Relaxed structures from a DFT study of interstitial O near the interface of amorphous HfO2 on amorphous SiO2

They can include metastable forms and reference structures, such as a clean host or a free molecule. Learned potentials proposed many of the starting structures, and made any amorphous part.

A periodic cell (Hf40O151Si35, charge -1, net moment 1 μB), relaxed in r2SCAN:
226
Lattice="11 0 0 0 11 0 0 0 24.3671" pbc="T T T"
O 5.284 10.176 0.041
O 6.972 3.682 0.052
Si 7.958 2.385 0.179
Hf 8.011 7.345 0.155
O 0.663 8.796 0.511
O 1.124 3.349 0.583
O 7.002 1.256 0.92
Hf 4.28 7.668 0.932
O 1.7 0.322 1.069
O 9.265 2.82 1.073
Hf 10.571 4.662 1.163
O 6.213 7.987 1.268
O 8.982 8.674 1.42
Hf 10.881 10.492 1.371
O 8.686 5.805 1.483
Hf 7.259 10.05 1.49
O 4.017 0.854 1.801
O 9.008 0.134 1.972
Hf 2.269 2.107 1.989
O 3.196 9.041 2.123
O 0.643 5.902 2.292
O 4.199 3.355 2.532
O 3.466 6.596 2.462
Hf 5.661 1.926 2.677
O 0.172 1.359 2.816
O 5.814 10.756 2.918
O 7.373 3.01 2.972
O 0.227 9.165 2.975
Hf 9.242 1.874 3.071
O 9.832 4.123 3.228
Hf 7.919 4.964 3.221
Hf 1.735 7.696 3.223
O 7.564 9.15 3.339
O 1.534 3.45 3.388
Hf 9.383 8.304 3.4
Hf 3.714 10.441 3.436
Hf 4.042 5.061 3.676
O 6.007 5.501 3.655
O 2.548 0.998 3.849
O 8.168 0.607 4.35
Hf 0.423 5.012 4.306
O 8.371 6.674 4.328
O 10.945 7.125 4.41
O 5.391 1.653 4.631
O 2.233 5.963 4.598
O 2.661 8.745 4.648
Hf 6.653 10.118 4.843
Hf 1.154 1.986 4.942
O 10.028 2.301 5.129
O 4.654 10.157 5.18
O 3.909 3.864 5.339
O 9.325 9.11 5.316
O 7.676 4.42 5.45
O 6.162 8.185 5.458
O 0.314 0.161 5.625
O 4.509 6.282 5.589
Hf 6.575 6.237 5.683
O 1.295 3.866 5.812
Hf 9.229 0.322 6.036
O 10.213 5.295 6.015
Hf 4.132 8.36 6.14
Hf 9.863 7.303 6.197
Hf 4.486 2.178 6.326
Hf 9.13 3.602 6.547
O 2.455 1.622 6.576
Hf 2.776 5.149 6.577
O 7.322 10.637 6.69
O 8.416 1.816 7.133
O 8.08 6.795 7.059
O 0.484 8.034 7.145
Hf 0.869 10.071 7.154
O 2.804 9.701 7.383
O 4.915 0.54 7.532
O 3.188 7.005 7.477
O 5.948 2.868 7.588
O 9.853 10.304 7.731
O 3.442 3.673 7.94
O 5.107 8.74 7.91
O 0.031 3.033 7.997
O 1.272 5.507 8.03
O 5.851 5.756 8.074
Hf 6.808 0.959 8.21
Hf 1.855 2.229 8.463
O 8.83 4.239 8.457
O 0.929 0.436 8.64
Hf 1.694 7.415 8.799
Hf 7.812 6.018 8.932
Hf 4.048 10.326 8.951
Hf 5.138 3.993 9.222
Hf 10.846 4.619 9.218
O 9.802 6.476 9.283
Hf 4.926 7.354 9.333
O 3.346 1.265 9.492
O 8.462 1.097 9.634
O 0.442 8.93 9.617
O 6.133 10.437 9.593
O 3.21 8.471 9.687
Hf 10.145 10.766 9.698
O 6.963 7.575 9.821
O 3.821 5.769 9.922
O 5.986 2.185 10.046
O 6.906 4.602 10.179
O 1.414 3.531 10.26
O 1.096 6.269 10.506
Hf 7.998 2.882 10.564
O 9.081 9.259 10.647
O 9.857 3.688 10.881
Hf 10.424 7.659 10.905
O 4.019 3.629 11.004
Hf 7.081 9.346 10.988
O 10.879 0.899 11.096
O 5.154 8.318 11.299
O 3.913 10.572 11.252
Hf 4.218 1.659 11.368
Hf 2.614 5.054 11.427
Hf 0.298 2.609 11.864
O 8.998 6.643 11.954
Si 4.199 9.293 12.194
O 7.353 10.87 12.189
O 2.393 1.885 12.324
O 7.867 2.416 12.434
O 0.365 7.94 12.588
O 5.437 1.559 12.901
O 1.037 4.35 12.959
O 3.501 5.904 12.985
O 7.279 8.226 13.017
O 2.941 8.687 13.008
Si 6.999 1.18 13.052
Si 8.415 7.081 13.369
O 5.213 9.747 13.413
Si 1.864 1.437 13.823
O 0.334 1.91 13.754
O 1.998 10.865 13.996
Si 0.076 7.638 14.134
O 7.725 5.896 14.221
Si 6.164 8.687 14.165
O 9.65 4.174 14.265
O 9.476 7.834 14.346
Si 0.25 4.58 14.404
Si 4.328 6.049 14.355
O 5.36 7.32 14.417
Si 2.332 9.356 14.368
O 7.406 0.935 14.602
O 5.086 4.627 14.595
O 0.439 6.162 14.636
O 2.802 2.193 14.88
O 1.004 8.662 14.959
Si 8.426 4.776 15.168
O 7.018 9.41 15.338
O 3.429 9.322 15.553
O 3.454 6.292 15.719
O 7.233 3.833 15.773
O 0.716 3.906 15.798
Si 7.633 10.883 15.784
Si 5.611 3.932 15.969
O 4.945 2.478 16.275
O 9.188 10.944 16.27
Si 3.391 2.029 16.374
O 9.186 5.445 16.427
O 3.081 0.54 16.885
O 0.291 1.476 16.852
Si 3.358 9.969 17.031
O 6.824 0.321 17.11
Si 0.888 2.987 17.11
O 5.06 4.852 17.208
Si 4.176 6.226 17.178
O 2.493 2.953 17.362
O 5.272 7.392 17.429
Si 9.993 0.704 17.465
O 4.758 9.875 17.743
O 2.341 9.106 17.94
Si 8.93 5.77 17.982
O 7.574 6.57 18.118
O 9.14 1.867 18.241
Si 6.155 10.402 18.241
O 3.058 6.504 18.315
O 0.152 3.524 18.461
O 10.148 6.652 18.544
O 7.013 9.057 18.535
Si 6.42 7.55 18.561
O 10.368 10.627 18.617
O 8.712 4.404 18.804
Si 2.589 7.911 19.02
Si 9.683 3.157 19.076
O 5.922 0.24 19.579
O 1.219 7.632 19.76
Si 10.672 7.293 19.926
O 5.907 7.144 20.045
O 3.664 8.42 20.128
Si 9.875 10.28 20.129
O 9.912 8.676 20.299
O 8.369 10.779 20.396
Si 6.987 0.53 20.739
O 9.653 2.919 20.689
O 7.184 2.12 20.791
O 10.476 6.213 21.118
Si 4.719 7.608 21.055
O 10.818 0.072 21.176
Si 8.323 2.895 21.63
O 3.913 6.34 21.647
O 7.741 4.354 21.99
O 6.417 0.019 22.148
O 5.398 8.533 22.215
O 3.83 0.243 22.301
Si 0.379 0.42 22.648
O 1.045 1.923 22.647
O 5.122 4.276 22.667
Si 10.665 6.617 22.687
O 1.046 7.524 22.66
O 2.498 4.263 22.751
Si 3.822 5.239 22.846
O 1.613 10.299 22.871
O 8.521 2.09 23.035
Si 6.103 9.733 23.047
Si 6.622 4.645 23.143
O 9.399 7.461 23.158
Si 1.932 2.961 23.54
O 6.727 6.173 23.561
Si 1.547 8.757 23.564
O 10.754 5.354 23.7
O 7.48 9.301 23.799
O 10.393 0.153 23.868
O 3.132 8.75 23.926
Hf 3.408 0.016 24.236
O 3.879 6.041 24.235
O 3.132 2.139 24.267

A periodic cell (Hf40O151Si35, charge -1, net moment 1 μB), relaxed in r2SCAN:
226
Lattice="11 0 0 0 11 0 0 0 24.3671" pbc="T T T"
O 7.049 3.726 0.051
Si 7.965 2.384 0.186
Hf 8.104 7.358 0.166
Hf 3.376 10.767 0.203
O 1.184 3.322 0.602
O 6.98 1.287 0.923
Hf 4.393 7.608 0.891
O 0.995 8.501 0.934
O 9.268 2.785 1.109
Hf 10.567 4.513 1.188
O 6.316 8.009 1.213
O 1.776 0.147 1.411
O 9.076 8.76 1.404
Hf 7.254 10.087 1.466
Hf 10.855 10.457 1.461
O 8.689 5.896 1.59
O 3.619 9.29 1.846
O 8.984 0.171 1.948
O 4.053 0.927 1.872
Hf 2.287 2.109 2.027
O 0.639 5.848 2.254
O 3.445 6.711 2.429
O 4.157 3.402 2.549
Hf 5.656 1.969 2.717
O 0.131 1.33 2.846
O 5.855 10.815 2.941
O 7.373 3.036 2.989
Hf 1.539 7.679 3.025
Hf 9.213 1.874 3.105
O 0.124 9.222 3.121
O 9.801 4.109 3.243
Hf 7.896 4.99 3.259
O 7.513 9.125 3.29
O 1.465 3.43 3.385
Hf 9.305 8.282 3.397
Hf 3.705 10.458 3.458
Hf 4 5.13 3.663
O 5.979 5.528 3.659
O 2.575 1.056 3.918
Hf 0.407 4.994 4.305
O 10.893 7.091 4.339
O 8.16 0.58 4.352
O 8.329 6.678 4.403
O 2.722 8.749 4.363
O 2.196 5.96 4.567
O 5.392 1.698 4.66
Hf 6.647 10.094 4.836
Hf 1.124 1.967 4.965
O 9.99 2.292 5.153
O 4.65 10.173 5.192
O 3.882 3.888 5.318
O 9.24 9.096 5.315
O 6.116 8.169 5.437
O 7.639 4.422 5.481
O 4.461 6.29 5.571
O 0.28 0.149 5.667
Hf 6.529 6.228 5.728
O 1.266 3.858 5.814
O 10.187 5.289 6.012
Hf 9.193 0.319 6.055
Hf 4.069 8.363 6.068
Hf 9.809 7.289 6.172
Hf 4.444 2.204 6.324
O 2.418 1.631 6.604
Hf 9.105 3.6 6.563
Hf 2.74 5.147 6.558
O 7.283 10.639 6.689
O 8.373 1.819 7.14
O 8.056 6.805 7.082
O 0.437 8.022 7.117
Hf 0.808 10.062 7.207
O 2.758 9.703 7.315
O 3.122 7.018 7.426
O 4.878 0.549 7.519
O 5.912 2.874 7.591
O 9.792 10.305 7.756
O 3.413 3.682 7.934
O 5.056 8.726 7.854
O 10.998 3.028 8.006
O 1.242 5.491 8.033
O 5.83 5.761 8.044
Hf 6.765 0.96 8.204
Hf 1.826 2.229 8.479
O 8.801 4.23 8.477
O 0.888 0.438 8.678
Hf 1.655 7.399 8.777
Hf 7.793 6.018 8.944
Hf 4.011 10.321 8.909
Hf 5.106 3.993 9.219
Hf 10.822 4.611 9.235
O 9.778 6.465 9.301
Hf 4.897 7.361 9.302
O 3.322 1.255 9.489
O 8.427 1.097 9.636
O 3.176 8.472 9.645
O 0.412 8.923 9.585
O 6.086 10.42 9.572
Hf 10.092 10.777 9.722
O 6.928 7.578 9.804
O 3.803 5.772 9.907
O 5.96 2.183 10.044
O 6.869 4.609 10.178
O 1.391 3.526 10.27
O 1.081 6.267 10.507
Hf 7.976 2.891 10.556
O 9.053 9.244 10.651
O 9.839 3.679 10.894
Hf 10.415 7.66 10.909
O 3.993 3.621 10.996
Hf 7.045 9.338 10.977
O 10.829 0.889 11.133
O 5.12 8.308 11.282
O 3.887 10.563 11.253
Hf 4.206 1.645 11.363
Hf 2.601 5.052 11.429
Hf 0.283 2.599 11.883
O 9.012 6.62 11.965
Si 4.183 9.287 12.195
O 7.336 10.871 12.155
O 2.382 1.874 12.325
O 7.845 2.419 12.423
O 0.368 7.954 12.584
O 5.426 1.544 12.899
Si 6.993 1.172 13.037
O 1.03 4.347 12.96
O 3.498 5.881 12.994
O 7.275 8.202 12.99
O 2.945 8.673 13.032
Si 8.423 7.075 13.373
O 5.22 9.733 13.399
Si 1.872 1.427 13.831
O 0.341 1.901 13.771
O 2.017 10.857 14.009
Si 0.08 7.646 14.131
Si 6.169 8.667 14.147
O 9.656 4.176 14.29
O 7.745 5.909 14.259
O 9.48 7.851 14.337
Si 0.257 4.582 14.412
Si 4.332 6.032 14.362
O 5.36 7.307 14.405
Si 2.342 9.348 14.392
O 7.443 0.907 14.571
O 5.101 4.616 14.606
O 0.44 6.167 14.63
O 2.821 2.177 14.882
O 1.005 8.662 14.968
Si 8.446 4.787 15.207
O 7.047 9.379 15.306
O 3.43 9.303 15.587
O 3.472 6.284 15.733
O 7.251 3.839 15.799
O 0.74 3.901 15.795
Si 7.662 10.852 15.755
Si 5.626 3.924 15.982
O 4.964 2.467 16.278
O 9.204 10.913 16.28
Si 3.411 2.013 16.377
O 9.219 5.444 16.468
O 0.305 1.456 16.844
O 3.105 0.524 16.898
O 6.81 0.283 17.049
Si 0.903 2.968 17.102
Si 3.364 9.952 17.067
O 5.069 4.837 17.222
Si 4.2 6.219 17.19
O 2.508 2.936 17.36
O 5.314 7.37 17.434
Si 10.02 0.667 17.477
O 4.758 9.855 17.797
Si 8.97 5.745 18.035
O 2.349 9.095 17.988
O 7.621 6.559 18.16
Si 6.182 10.385 18.217
O 9.164 1.828 18.254
O 3.088 6.504 18.33
O 0.168 3.506 18.448
O 7.032 9.044 18.543
O 10.187 6.6 18.641
Si 6.451 7.53 18.579
O 10.413 10.594 18.624
O 8.731 4.362 18.823
Si 9.714 3.119 19.086
Si 2.614 7.895 19.063
O 6.026 0.288 19.519
O 1.274 7.579 19.844
Si 10.721 7.264 20.015
O 5.93 7.11 20.057
O 3.704 8.397 20.161
Si 9.984 10.267 20.171
O 9.965 8.656 20.34
O 8.468 10.766 20.446
Si 7.076 0.521 20.705
O 9.732 2.878 20.695
O 7.267 2.106 20.809
Si 4.746 7.56 21.08
O 10.961 0.075 21.162
O 10.555 6.177 21.207
Si 8.421 2.855 21.655
O 3.938 6.299 21.686
O 7.857 4.328 21.981
O 6.376 10.974 22.043
O 5.435 8.494 22.232
Si 0.655 0.254 22.635
O 0.962 1.952 22.624
O 5.247 4.266 22.607
O 0.932 9.295 22.655
O 2.621 4.137 22.799
Si 10.678 6.315 22.817
O 2.284 10.889 22.827
Si 3.905 5.157 22.861
Si 6.189 9.711 22.997
O 8.552 2.038 23.067
Si 6.733 4.66 23.109
O 1.195 6.783 23.237
O 9.632 7.417 23.314
Si 1.941 2.846 23.529
O 6.872 6.197 23.497
O 10.376 4.963 23.658
Si 1.538 8.275 23.77
O 7.568 9.318 23.751
O 3.146 8.584 23.877
O 10.72 0.085 23.956
O 3.068 1.921 24.278
O 4.042 5.917 24.269
O 5.335 10.221 24.295

A periodic cell (Hf40O151Si35, charge -1, net moment 1 μB), relaxed in r2SCAN:
226
Lattice="11 0 0 0 11 0 0 0 24.3671" pbc="T T T"
O 7.048 3.7 0.051
Hf 8.036 7.347 0.146
Si 7.998 2.38 0.175
Hf 3.171 10.734 0.2
O 0.85 8.687 0.38
O 1.176 3.411 0.635
O 7.036 1.249 0.914
Hf 4.334 7.627 0.917
O 9.296 2.795 1.098
Hf 10.798 10.235 1.101
Hf 10.528 4.602 1.182
O 6.255 8.026 1.242
O 1.529 0.27 1.341
O 9.055 8.735 1.359
O 8.645 5.865 1.538
Hf 7.296 10.095 1.476
O 9.123 0.165 1.923
O 3.962 0.857 1.875
O 3.304 9.227 1.91
Hf 2.257 2.153 2.054
O 0.589 5.946 2.263
O 4.247 3.349 2.461
O 3.44 6.681 2.474
Hf 5.677 1.926 2.671
O 0.22 9.107 2.882
O 5.836 10.766 2.902
O 0.265 1.748 3.02
O 7.403 2.993 2.978
Hf 9.279 1.891 3.083
O 9.823 4.153 3.24
Hf 7.854 4.974 3.245
Hf 1.676 7.679 3.186
O 7.589 9.153 3.282
O 1.827 3.703 3.388
Hf 9.379 8.281 3.381
Hf 3.692 10.476 3.482
Hf 3.889 4.994 3.631
O 5.929 5.453 3.655
O 2.575 1.06 3.947
O 8.196 0.586 4.321
Hf 0.402 5.061 4.3
O 8.343 6.68 4.334
O 10.931 7.147 4.418
O 2.706 8.805 4.508
O 5.383 1.684 4.619
O 2.189 6.045 4.623
Hf 6.675 10.098 4.821
Hf 1.119 2.027 4.973
O 9.974 2.321 5.199
O 4.682 10.182 5.192
O 9.301 9.111 5.281
O 3.903 3.905 5.355
O 6.146 8.18 5.42
O 7.638 4.432 5.452
O 0.292 0.198 5.646
O 4.458 6.32 5.601
Hf 6.503 6.223 5.68
O 1.256 3.905 5.797
O 10.178 5.32 6.014
Hf 9.196 0.369 6.053
Hf 4.111 8.38 6.117
Hf 9.809 7.32 6.204
Hf 4.454 2.186 6.311
O 2.435 1.652 6.615
Hf 9.093 3.632 6.561
Hf 2.753 5.183 6.587
O 7.296 10.659 6.668
O 8.359 1.847 7.15
O 8.032 6.8 7.056
O 0.444 8.056 7.138
Hf 0.829 10.096 7.177
O 2.771 9.72 7.346
O 4.884 0.552 7.524
O 3.15 7.038 7.475
O 5.902 2.881 7.581
O 9.809 10.322 7.733
O 5.081 8.747 7.883
O 0.01 3.056 8.002
O 3.403 3.706 7.952
O 1.24 5.527 8.031
O 5.816 5.763 8.064
Hf 6.765 0.976 8.212
Hf 1.832 2.248 8.486
O 8.802 4.246 8.483
O 0.891 0.455 8.659
Hf 1.653 7.432 8.793
Hf 7.78 6.03 8.931
Hf 4.017 10.336 8.935
Hf 5.105 4.003 9.219
Hf 10.82 4.634 9.232
O 9.771 6.493 9.28
Hf 4.891 7.366 9.319
O 3.325 1.266 9.494
O 8.431 1.107 9.635
O 0.41 8.948 9.609
O 6.093 10.44 9.585
O 3.179 8.492 9.668
Hf 10.102 10.783 9.707
O 6.927 7.586 9.81
O 3.795 5.783 9.92
O 5.965 2.193 10.036
O 6.872 4.618 10.179
O 1.388 3.542 10.27
O 1.067 6.284 10.508
Hf 7.978 2.902 10.556
O 9.047 9.261 10.643
O 9.838 3.696 10.892
Hf 10.402 7.675 10.91
O 3.991 3.63 10.998
Hf 7.045 9.35 10.984
O 10.84 0.905 11.11
O 5.121 8.318 11.291
O 3.887 10.574 11.261
Hf 4.197 1.659 11.37
Hf 2.592 5.06 11.425
Hf 0.277 2.611 11.88
O 9.004 6.634 11.965
Si 4.178 9.294 12.2
O 7.334 10.878 12.171
O 2.374 1.879 12.325
O 7.847 2.425 12.425
O 0.348 7.984 12.586
O 5.421 1.562 12.896
Si 6.985 1.185 13.04
O 1.033 4.353 12.955
O 3.499 5.897 12.973
O 7.269 8.213 12.997
O 2.939 8.678 13.035
Si 8.414 7.082 13.375
O 5.211 9.742 13.407
Si 1.858 1.427 13.829
O 0.329 1.902 13.763
O 2.005 10.857 14.007
Si 0.068 7.662 14.131
O 7.736 5.905 14.244
Si 6.16 8.675 14.153
O 9.654 4.173 14.263
Si 4.329 6.034 14.342
O 9.467 7.856 14.345
Si 0.251 4.593 14.399
O 5.357 7.309 14.406
Si 2.338 9.352 14.397
O 7.398 0.927 14.584
O 5.091 4.612 14.579
O 0.427 6.177 14.612
O 2.805 2.175 14.884
O 1.002 8.664 14.975
Si 8.436 4.772 15.179
O 7.03 9.392 15.314
O 3.43 9.313 15.589
O 3.448 6.273 15.7
O 7.239 3.824 15.766
O 0.74 3.919 15.783
Si 7.639 10.868 15.759
Si 5.615 3.919 15.956
O 9.192 10.95 16.243
O 4.948 2.465 16.269
Si 3.395 2.01 16.378
O 9.212 5.414 16.444
O 0.292 1.483 16.829
O 3.079 0.523 16.904
O 6.815 0.282 17.079
Si 0.895 2.991 17.092
Si 3.353 9.951 17.076
O 5.067 4.846 17.188
Si 4.169 6.209 17.159
Si 10 0.698 17.446
O 2.498 2.945 17.357
O 5.24 7.398 17.417
O 4.74 9.885 17.822
Si 8.91 5.753 17.993
O 7.522 6.51 18.049
O 2.336 9.069 17.973
O 9.152 1.858 18.235
Si 6.181 10.373 18.237
O 3.053 6.455 18.297
O 0.154 3.536 18.433
Si 6.405 7.514 18.54
O 7.019 9.015 18.524
O 10.071 6.679 18.591
O 10.369 10.605 18.578
O 8.71 4.387 18.821
Si 2.58 7.847 19.03
Si 9.7 3.148 19.068
O 6.043 0.241 19.564
O 1.227 7.476 19.758
O 5.913 7.086 20.026
Si 10.662 7.28 19.969
O 3.67 8.345 20.126
Si 10 10.309 20.141
O 9.988 8.704 20.326
O 8.496 10.796 20.5
Si 7.084 0.526 20.746
O 9.722 2.904 20.678
O 7.26 2.117 20.801
O 0.035 0.172 21.038
O 10.429 6.184 21.143
Si 4.745 7.567 21.055
Si 8.412 2.875 21.639
O 3.965 6.321 21.725
O 7.836 4.339 21.978
O 1.246 8.996 22.018
O 6.381 0.034 22.105
O 5.445 8.548 22.152
Si 0.613 0.497 22.521
O 0.922 2.12 22.617
O 5.228 4.243 22.63
O 2.627 4.189 22.829
Si 10.608 6.294 22.752
Si 3.922 5.181 22.893
O 2.087 10.841 22.863
O 8.572 2.059 23.049
Si 6.097 9.753 23.018
Si 6.715 4.639 23.115
O 1.167 6.707 23.076
O 9.561 7.384 23.29
Si 1.611 8.236 23.402
O 6.814 6.181 23.495
Si 1.934 2.932 23.58
O 10.341 4.954 23.623
O 10.577 0.029 23.662
O 3.175 8.515 23.812
O 7.474 9.341 23.794
O 3.007 1.931 24.293
O 4.058 5.92 24.316
O 5.166 10.213 24.278

A periodic cell (Hf40O151Si35, charge -1, net moment 1 μB), relaxed in r2SCAN:
226
Lattice="11 0 0 0 11 0 0 0 24.3671" pbc="T T T"
O 7.078 3.743 0.023
Hf 3.295 10.849 0.136
Si 7.974 2.391 0.179
Hf 8.118 7.381 0.171
O 1.238 3.39 0.615
O 6.97 1.304 0.913
Hf 4.394 7.715 0.896
O 0.992 8.47 0.959
O 9.276 2.785 1.111
Hf 10.574 4.517 1.197
O 6.321 8.047 1.231
O 1.698 0.247 1.313
O 9.089 8.784 1.41
Hf 7.256 10.107 1.473
Hf 10.833 10.45 1.457
O 8.687 5.919 1.598
O 3.513 9.342 1.843
O 8.986 0.199 1.932
O 4.025 0.931 1.872
Hf 2.292 2.145 2.036
O 0.628 5.869 2.267
O 3.452 6.749 2.415
O 4.156 3.425 2.545
Hf 5.644 1.984 2.696
O 0.12 1.359 2.881
O 5.848 10.821 2.931
O 7.359 3.056 2.977
Hf 1.555 7.704 3.019
Hf 9.208 1.896 3.112
O 0.127 9.253 3.119
O 9.797 4.121 3.245
Hf 7.892 5.008 3.258
O 7.527 9.148 3.294
O 1.463 3.457 3.387
Hf 9.313 8.293 3.402
Hf 3.709 10.483 3.46
Hf 4.002 5.161 3.654
O 5.979 5.554 3.66
O 2.552 1.058 3.907
Hf 0.403 5.023 4.306
O 8.157 0.596 4.351
O 8.333 6.693 4.406
O 10.901 7.12 4.352
O 2.727 8.767 4.375
O 5.37 1.708 4.638
O 2.2 5.979 4.559
Hf 6.648 10.106 4.839
Hf 1.109 1.986 4.957
O 9.98 2.312 5.163
O 4.656 10.188 5.197
O 3.886 3.909 5.309
O 9.241 9.112 5.318
O 6.119 8.183 5.435
O 7.634 4.437 5.478
O 4.459 6.31 5.566
O 0.273 0.168 5.667
Hf 6.527 6.242 5.73
O 1.265 3.878 5.809
O 10.182 5.307 6.014
Hf 9.188 0.337 6.057
Hf 4.068 8.38 6.066
Hf 9.808 7.308 6.179
Hf 4.44 2.222 6.314
O 2.416 1.648 6.593
Hf 9.098 3.618 6.565
Hf 2.741 5.163 6.551
O 7.281 10.654 6.689
O 8.367 1.836 7.142
O 8.053 6.819 7.083
O 0.438 8.04 7.121
Hf 0.807 10.08 7.203
O 2.756 9.719 7.312
O 3.129 7.031 7.431
O 4.875 0.569 7.514
O 5.908 2.893 7.583
O 9.791 10.318 7.755
O 3.411 3.699 7.926
O 5.055 8.746 7.853
O 10.995 3.045 8.001
O 1.241 5.508 8.026
O 5.828 5.775 8.038
Hf 6.758 0.979 8.204
Hf 1.825 2.244 8.468
O 8.797 4.243 8.483
O 0.886 0.454 8.675
Hf 1.653 7.413 8.775
Hf 7.791 6.034 8.945
Hf 4.01 10.336 8.903
Hf 5.103 4.008 9.214
Hf 10.823 4.627 9.23
O 9.778 6.481 9.293
Hf 4.892 7.374 9.292
O 3.32 1.274 9.48
O 8.426 1.111 9.634
O 3.173 8.487 9.642
O 0.409 8.936 9.592
O 6.084 10.438 9.569
Hf 10.089 10.786 9.72
O 6.924 7.596 9.795
O 3.801 5.785 9.908
O 5.958 2.199 10.034
O 6.862 4.626 10.175
O 1.39 3.539 10.264
Hf 7.976 2.909 10.546
O 1.077 6.274 10.499
O 9.05 9.255 10.652
O 9.839 3.694 10.889
Hf 10.411 7.668 10.908
O 3.989 3.634 10.994
Hf 7.041 9.353 10.972
O 10.826 0.898 11.131
O 3.881 10.575 11.239
O 5.117 8.318 11.271
Hf 4.199 1.658 11.354
Hf 2.597 5.065 11.427
Hf 0.28 2.611 11.874
O 8.997 6.627 11.951
Si 4.176 9.297 12.177
O 7.336 10.885 12.15
O 2.374 1.874 12.315
O 7.841 2.436 12.413
O 0.37 7.919 12.586
O 5.421 1.557 12.887
Si 6.989 1.189 13.026
O 1.026 4.351 12.961
O 3.483 5.889 13.002
O 7.275 8.215 12.983
O 2.934 8.683 13.01
Si 8.414 7.077 13.364
O 5.213 9.745 13.381
Si 1.86 1.425 13.819
O 0.333 1.91 13.762
O 1.988 10.853 14
Si 0.079 7.625 14.135
Si 6.16 8.679 14.132
O 7.734 5.91 14.247
O 9.648 4.181 14.284
O 9.479 7.838 14.332
Si 0.252 4.57 14.415
Si 4.33 6.042 14.362
O 5.354 7.318 14.383
Si 2.33 9.347 14.375
O 7.433 0.926 14.561
O 5.098 4.626 14.602
O 0.44 6.152 14.655
O 2.819 2.165 14.869
O 1.004 8.65 14.961
Si 8.437 4.79 15.197
O 7.029 9.395 15.293
O 3.429 9.305 15.56
O 3.495 6.299 15.748
Si 7.649 10.865 15.738
O 7.248 3.834 15.783
O 0.72 3.865 15.793
Si 5.626 3.922 15.971
O 9.195 10.902 16.245
O 4.97 2.463 16.251
Si 3.421 2.009 16.358
O 9.192 5.448 16.467
O 0.319 1.405 16.843
O 3.148 0.521 16.891
O 6.804 0.303 17.038
Si 3.383 9.947 17.043
Si 0.904 2.926 17.093
O 5.07 4.816 17.225
Si 4.249 6.227 17.193
O 2.51 2.919 17.343
O 5.425 7.324 17.391
Si 10.024 0.615 17.456
O 4.783 9.805 17.759
O 2.352 9.116 17.967
Si 9.009 5.683 18.053
Si 6.19 10.379 18.193
O 9.18 1.76 18.263
O 3.16 6.556 18.344
O 7.727 6.575 18.287
O 0.173 3.453 18.442
O 7.08 9.058 18.489
Si 6.516 7.541 18.571
O 10.379 10.501 18.579
O 10.298 6.426 18.659
O 8.723 4.281 18.793
Si 9.726 3.058 19.082
Si 2.63 7.935 19.057
O 6.014 0.251 19.517
O 1.284 7.613 19.827
O 5.931 7.176 20.036
Si 10.759 7.18 20.014
Si 9.924 10.129 20.103
O 3.699 8.47 20.159
O 9.872 8.516 20.245
O 8.443 10.689 20.433
Si 7.075 0.494 20.696
O 9.771 2.831 20.692
O 7.313 2.072 20.778
Si 4.755 7.629 21.058
O 10.95 10.832 21.135
O 10.662 6.137 21.248
Si 8.454 2.82 21.647
O 3.953 6.371 21.667
O 7.902 4.304 21.945
O 6.372 0.009 22.058
O 5.447 8.533 22.22
O 1.125 2.142 22.526
O 5.305 4.336 22.564
O 0.824 8.932 22.607
Si 0.585 10.551 22.6
O 2.712 4.265 22.849
O 2.111 0.096 22.853
Si 3.998 5.259 22.859
Si 10.706 6.226 22.864
Si 6.173 9.744 23.01
O 8.563 2.017 23.068
Si 6.798 4.681 23.075
O 1.216 6.588 23.427
O 9.662 7.336 23.356
O 6.951 6.217 23.453
Si 2.066 2.971 23.566
O 10.32 4.861 23.649
Si 1.525 8.132 23.814
O 3.094 8.61 23.849
O 7.554 9.351 23.765
O 10.641 10.831 23.876
O 3.155 2.02 24.31
O 4.172 6.024 24.258
O 5.267 10.209 24.288
